Relaxed surfaces of Hf2Pd3Cu (P4mm)

Miller indices refer to the conventional cell with roughly a = 3.4 Å, c = 8.5 Å. A slab's termination, or an adsorbate's site, needn't be the most stable one. Unless it was free, the lattice is the bulk crystal's, which may come from another functional.

A (103) slab (4 Cu, 8 Hf and 12 Pd atoms), relaxed in RPBE with the first 12 atoms held:
24
Lattice="3.4551 0 0 0 13.5013 0 0 0 21.8051" pbc="T T F"
Pd 0 1.752 6.338
Pd 0 6.21 6.305
Cu 1.728 13.081 6.311
Hf 1.728 4.085 6.417
Pd 1.728 8.705 6.41
Hf 0 10.898 6.373
Hf 1.728 1.444 8.52
Pd 0 3.657 8.475
Hf 0 8.195 8.521
Cu 1.728 10.457 8.534
Pd 0 12.648 8.464
Pd 1.728 6.034 8.627
Pd 0 0.996 10.703
Cu 1.728 7.794 10.727
Pd 0 9.968 10.656
Hf 1.728 12.305 10.74
Pd 1.728 3.334 10.822
Hf 0 5.522 10.755
Pd 0 7.438 12.801
Hf 1.728 9.633 12.803
Hf 0 2.853 12.866
Cu 1.728 5.227 12.939
Pd 0 11.835 12.905
Pd 1.728 0.76 13.023

A (103) slab (4 Cu, 8 Hf and 12 Pd atoms), relaxed in RPBE with the first 12 atoms held:
24
Lattice="3.4551 0 0 0 13.5013 0 0 0 21.8051" pbc="T T F"
Pd 1.728 0.783 6.298
Hf 0 2.875 6.434
Cu 1.728 5.259 6.371
Pd 0 11.86 6.395
Pd 0 7.456 6.498
Hf 1.728 9.65 6.483
Pd 1.728 3.381 8.464
Pd 0 1.004 8.616
Hf 0 5.543 8.571
Cu 1.728 7.804 8.557
Pd 0 9.996 8.627
Hf 1.728 12.293 8.571
Pd 1.728 6.059 10.684
Hf 1.728 1.45 10.774
Pd 0 3.716 10.806
Hf 0 8.21 10.819
Cu 1.728 10.471 10.773
Pd 0 12.607 10.809
Pd 0 1.775 12.94
Hf 1.728 4.107 12.871
Pd 1.728 8.731 12.921
Hf 0 10.92 12.94
Pd 0 6.231 13.012
Cu 1.728 13.099 12.974

A (103) slab with H added as an adsorbate (8 Cu, 1 H, 16 Hf and 24 Pd atoms), relaxed in RPBE with the first 24 atoms held:
49
Lattice="6.9101 0 0 0 13.5013 0 0 0 21.8051" pbc="T T F"
Pd 1.728 0.783 6.298
Pd 5.183 0.783 6.298
Hf 0 2.875 6.434
Hf 3.455 2.875 6.434
Cu 1.728 5.259 6.371
Cu 5.183 5.259 6.371
Pd 0 11.86 6.395
Pd 3.455 11.86 6.395
Pd 0 7.456 6.498
Pd 3.455 7.456 6.498
Hf 1.728 9.65 6.483
Hf 5.183 9.65 6.483
Pd 1.728 3.381 8.464
Pd 5.183 3.381 8.464
Pd 0 1.004 8.616
Pd 3.455 1.004 8.616
Hf 0 5.543 8.571
Hf 3.455 5.543 8.571
Cu 1.728 7.804 8.557
Cu 5.183 7.804 8.557
Pd 0 9.996 8.627
Pd 3.455 9.996 8.627
Hf 1.728 12.293 8.571
Hf 5.183 12.293 8.571
Pd 1.728 6.056 10.686
Pd 5.183 6.053 10.68
Hf 5.183 1.44 10.774
Hf 1.728 1.454 10.773
Pd 3.459 3.712 10.804
Pd 6.907 3.712 10.804
Hf 3.463 8.208 10.82
Hf 6.902 8.208 10.82
Cu 1.728 10.459 10.776
Cu 5.183 10.48 10.777
Pd 0.024 12.615 10.821
Pd 3.431 12.615 10.821
Pd 3.469 1.776 12.932
Pd 6.896 1.776 12.932
Hf 1.728 4.104 12.862
Hf 5.183 4.091 12.875
Pd 1.728 8.652 12.9
Pd 5.183 8.737 12.926
Hf 0.009 10.907 12.944
Hf 3.446 10.907 12.944
Cu 1.728 13.144 12.946
Pd 3.472 6.223 13.013
Pd 6.893 6.223 13.013
Cu 5.183 13.074 12.967
H 1.728 11.689 13.948

A (103) slab with H added as an adsorbate (8 Cu, 1 H, 16 Hf and 24 Pd atoms), relaxed in RPBE with the first 24 atoms held:
49
Lattice="6.9101 0 0 0 13.5013 0 0 0 21.8051" pbc="T T F"
Pd 0 1.752 6.338
Pd 3.455 1.752 6.338
Pd 0 6.21 6.305
Pd 3.455 6.21 6.305
Cu 1.728 13.081 6.311
Cu 5.183 13.081 6.311
Hf 1.728 4.085 6.417
Hf 5.183 4.085 6.417
Pd 1.728 8.705 6.41
Pd 5.183 8.705 6.41
Hf 0 10.898 6.373
Hf 3.455 10.898 6.373
Hf 1.728 1.444 8.52
Hf 5.183 1.444 8.52
Pd 0 3.657 8.475
Pd 3.455 3.657 8.475
Hf 0 8.195 8.521
Hf 3.455 8.195 8.521
Cu 1.728 10.457 8.534
Cu 5.183 10.457 8.534
Pd 0 12.648 8.464
Pd 3.455 12.648 8.464
Pd 1.728 6.034 8.627
Pd 5.183 6.034 8.627
Pd 0.009 1.012 10.7
Pd 3.446 1.012 10.7
Cu 1.728 7.822 10.706
Cu 5.183 7.783 10.74
Pd 3.476 9.973 10.657
Pd 6.89 9.973 10.657
Hf 5.183 12.316 10.737
Pd 1.728 3.364 10.778
Hf 0.003 5.526 10.755
Hf 3.453 5.526 10.755
Hf 1.728 12.315 10.754
Pd 5.183 3.343 10.855
Pd 0.042 7.428 12.798
Pd 3.413 7.428 12.798
Hf 1.728 9.65 12.793
Hf 5.183 9.605 12.81
Hf 0.064 2.854 12.88
Hf 3.391 2.854 12.88
Cu 5.183 5.246 12.92
Pd 3.505 11.821 12.915
Pd 6.861 11.821 12.915
Pd 1.728 0.638 12.998
Pd 5.183 0.795 13.009
Cu 1.728 5.177 12.993
H 1.728 3.592 14.006

A (103) slab with H added as an adsorbate (8 Cu, 1 H, 16 Hf and 24 Pd atoms), relaxed in RPBE with the first 24 atoms held:
49
Lattice="6.9101 0 0 0 13.5013 0 0 0 21.8051" pbc="T T F"
Pd 0 1.752 6.338
Pd 3.455 1.752 6.338
Pd 0 6.21 6.305
Pd 3.455 6.21 6.305
Cu 1.728 13.081 6.311
Cu 5.183 13.081 6.311
Hf 1.728 4.085 6.417
Hf 5.183 4.085 6.417
Pd 1.728 8.705 6.41
Pd 5.183 8.705 6.41
Hf 0 10.898 6.373
Hf 3.455 10.898 6.373
Hf 1.728 1.444 8.52
Hf 5.183 1.444 8.52
Pd 0 3.657 8.475
Pd 3.455 3.657 8.475
Hf 0 8.195 8.521
Hf 3.455 8.195 8.521
Cu 1.728 10.457 8.534
Cu 5.183 10.457 8.534
Pd 0 12.648 8.464
Pd 3.455 12.648 8.464
Pd 1.728 6.034 8.627
Pd 5.183 6.034 8.627
Pd 0 9.998 10.645
Pd 0 1.005 10.706
Pd 3.455 1.013 10.691
Hf 3.455 5.539 10.746
Cu 1.707 7.808 10.724
Cu 5.204 7.808 10.724
Pd 3.455 9.958 10.669
Hf 1.74 12.309 10.74
Hf 5.171 12.309 10.74
Pd 1.729 3.348 10.822
Pd 5.181 3.348 10.822
Hf 0 5.531 10.762
Pd 0 7.357 12.791
Pd 3.455 7.463 12.753
Hf 1.694 9.633 12.822
Hf 5.216 9.633 12.822
Hf 0 2.846 12.859
Hf 3.455 2.885 12.869
Cu 1.761 5.225 12.941
Cu 5.149 5.225 12.941
Pd 3.455 11.811 12.917
Pd 0 11.939 12.852
Pd 1.766 0.776 13.019
Pd 5.144 0.776 13.019
H 0 8.987 13.936
